Relaxed point defects in Ba4Mg2Cd2SbAs3F4 (Cmm2)

Each is one defect in a periodic cell, named by the atoms that it adds and removes. Nearby atoms may have rearranged, and its site needn't be the most stable one. Unless it was free, the lattice is the bulk crystal's, which may come from another functional.

One F vacancy (As12Ba16Cd8F15Mg8Sb4, charge +1), loosely relaxed in r2SCAN:
63
Lattice="-8.9145 -8.8973 0 8.9145 -8.8973 0 0 -8.8973 9.7036" pbc="T T T"
F 0.056 -15.613 0.023
F -2.22 -13.341 0.02
F 2.214 -13.328 0.002
F -0.002 -11.132 0.007
F 4.457 -11.112 0.021
F -4.537 -11.031 0.005
F -2.224 -8.898 0.034
F 2.244 -8.896 0.019
F 6.653 -8.898 0.041
F -4.533 -6.762 0.003
F -0.001 -6.662 0.01
F 4.458 -6.682 0.021
F -2.22 -4.454 0.023
F 2.214 -4.466 0.005
F 0.056 -2.18 0.023
Ba 4.447 -13.358 1.464
Ba -4.466 -13.333 1.465
Ba 0.006 -13.346 1.473
Ba 0.026 -8.897 1.481
Ba 4.43 -8.896 1.499
Ba 0.006 -4.448 1.473
Ba -0.138 -17.794 1.588
Ba -4.327 -8.897 1.586
As 2.234 -15.609 3.13
As -6.682 -11.084 3.132
As -2.244 -15.572 3.197
As -2.2 -11.105 3.198
As 2.236 -11.126 3.189
As 6.669 -11.116 3.199
As -2.197 -6.687 3.196
As 2.232 -6.664 3.19
Mg 2.178 -13.375 4.747
Mg -6.737 -13.315 4.749
Cd 0.009 -20.033 4.771
Mg -2.322 -17.792 4.833
Mg 2.289 -17.794 4.779
Cd -4.467 -15.593 4.805
Cd 0.009 -15.552 4.768
Cd 4.462 -15.613 4.764
Mg 6.761 -13.35 4.783
Mg -2.155 -13.34 4.784
Cd -4.454 -11.076 4.766
Cd 0.024 -11.141 4.806
Cd 4.448 -11.095 4.806
Mg -2.256 -8.896 4.84
Mg 2.289 -8.896 4.791
Cd 0.023 -6.65 4.805
As 0.023 -22.229 6.418
As 4.463 -17.793 6.425
As 0.023 -13.362 6.418
As -4.498 -17.793 6.475
Sb -0.009 -17.791 6.549
Sb 4.476 -13.373 6.538
Sb -4.442 -13.313 6.541
Sb 0.037 -8.887 6.617
Ba -6.703 -15.439 8.145
Ba 2.212 -11.254 8.145
Ba 2.233 -19.993 8.248
Ba 2.233 -15.592 8.249
Ba -2.243 -20.01 8.264
Ba -2.242 -15.577 8.266
Ba 6.689 -15.576 8.276
Ba -2.226 -11.117 8.277

One F vacancy (As12Ba16Cd8F15Mg8Sb4, charge -1), relaxed in r2SCAN:
63
Lattice="-8.9145 -8.8973 0 8.9145 -8.8973 0 0 -8.8973 9.7036" pbc="T T T"
F -0.013 -15.523 0.015
F -2.214 -13.342 0.019
F -4.436 -11.137 0.006
F 0.004 -11.131 0.011
F 4.461 -11.105 0.006
F 2.248 -8.897 0.022
F 6.659 -8.897 0.003
F -4.436 -6.658 0.005
F 0.004 -6.665 0.011
F 4.461 -6.688 0.007
F -2.214 -4.452 0.02
F -0.013 -2.272 0.018
F 2.218 -13.319 0.061
F 2.218 -4.475 0.063
Ba -0.014 -17.794 1.484
Ba -4.444 -13.346 1.505
Ba -0.008 -13.341 1.505
Ba 4.47 -13.344 1.504
Ba -4.397 -8.897 1.515
Ba 0.001 -8.897 1.491
Ba 4.468 -8.897 1.505
Ba -0.008 -4.454 1.506
As -2.243 -15.55 3.174
As 2.226 -15.567 3.157
As -6.69 -11.124 3.158
As -2.228 -11.124 3.176
As 2.224 -11.117 3.197
As 6.669 -11.14 3.172
As -2.229 -6.667 3.175
As 2.225 -6.674 3.198
Mg -2.288 -17.794 4.74
Cd -0.013 -20.05 4.774
Mg 2.288 -17.794 4.757
Cd -4.46 -15.595 4.81
Cd 4.451 -15.589 4.777
Cd -0.011 -15.534 4.774
Mg -6.75 -13.348 4.786
Mg -2.172 -13.34 4.77
Mg 2.165 -13.341 4.785
Mg 6.742 -13.349 4.769
Cd -4.463 -11.097 4.777
Cd -0.006 -11.131 4.806
Cd 4.454 -11.093 4.808
Mg -2.278 -8.895 4.757
Mg 2.292 -8.896 4.803
Cd -0.007 -6.659 4.805
As -0.008 -22.229 6.427
As -4.436 -17.793 6.424
As 4.459 -17.792 6.412
As -0.007 -13.356 6.428
Sb 0.005 -17.792 6.533
Sb -4.456 -13.339 6.555
Sb 4.458 -13.347 6.556
Sb 0.016 -8.896 6.589
Ba -2.226 -20.022 8.241
Ba -2.227 -15.566 8.241
Ba 2.231 -20.026 8.252
Ba 2.232 -15.561 8.252
Ba 6.691 -15.564 8.252
Ba -6.671 -15.533 8.28
Ba 2.242 -11.157 8.281
Ba -2.222 -11.127 8.253
F -2.217 -17.795 9.701

One F vacancy (As12Ba16Cd8F15Mg8Sb4, atomic moments summing to 0.3 μB), relaxed in r2SCAN:
63
Lattice="-8.9145 -8.8973 0 8.9145 -8.8973 0 0 -8.8973 9.7036" pbc="T T T"
F -2.21 -13.352 0.02
F 2.219 -13.347 0.021
F -4.45 -11.113 0.016
F 0.004 -11.123 0
F 4.459 -11.113 0.016
F -6.665 -8.903 0.023
F -2.238 -8.901 0.02
F 2.244 -8.9 0.016
F 6.673 -8.899 0.021
F -4.436 -6.686 0.038
F 0.003 -6.662 0.015
F 4.444 -6.686 0.028
F -2.216 -4.451 0.024
F 2.219 -4.451 0.022
F 0.004 -2.257 0.002
Ba -0.005 -17.846 1.491
Ba -4.454 -13.345 1.482
Ba -0.005 -13.304 1.497
Ba 4.46 -13.342 1.487
Ba -4.451 -8.904 1.493
Ba 0.003 -8.897 1.48
Ba 4.457 -8.901 1.489
Ba 0.002 -4.454 1.492
As -2.215 -15.572 3.158
As 2.223 -15.57 3.157
As -6.68 -11.132 3.185
As -2.216 -11.118 3.185
As 2.23 -11.108 3.187
As 6.695 -11.121 3.184
As -2.222 -6.672 3.191
As 2.226 -6.67 3.185
Cd 0.007 -20.053 4.796
Mg -2.284 -17.79 4.781
Mg 2.29 -17.794 4.78
Cd -4.445 -15.593 4.767
Cd 4.448 -15.594 4.779
Cd 0.005 -15.543 4.772
Mg -6.747 -13.349 4.795
Mg -2.159 -13.347 4.78
Mg 2.165 -13.344 4.779
Mg 6.751 -13.344 4.793
Cd -4.45 -11.095 4.783
Cd 0.006 -11.133 4.804
Cd 4.461 -11.085 4.783
Mg -2.283 -8.894 4.796
Mg 2.288 -8.888 4.796
Cd 0.003 -6.644 4.801
As -4.448 -17.785 6.425
As 4.458 -17.794 6.426
As 0.004 -13.35 6.426
As 0.002 -22.246 6.45
Sb -4.447 -13.349 6.547
Sb 4.455 -13.339 6.547
Sb 0.004 -17.788 6.551
Sb 0.004 -8.881 6.588
Ba -2.227 -20.021 8.25
Ba 6.632 -15.572 8.227
Ba 2.236 -20.022 8.251
Ba -6.633 -15.573 8.254
Ba -2.225 -15.571 8.256
Ba 2.229 -15.57 8.253
Ba -2.23 -11.125 8.254
Ba 2.236 -11.124 8.257
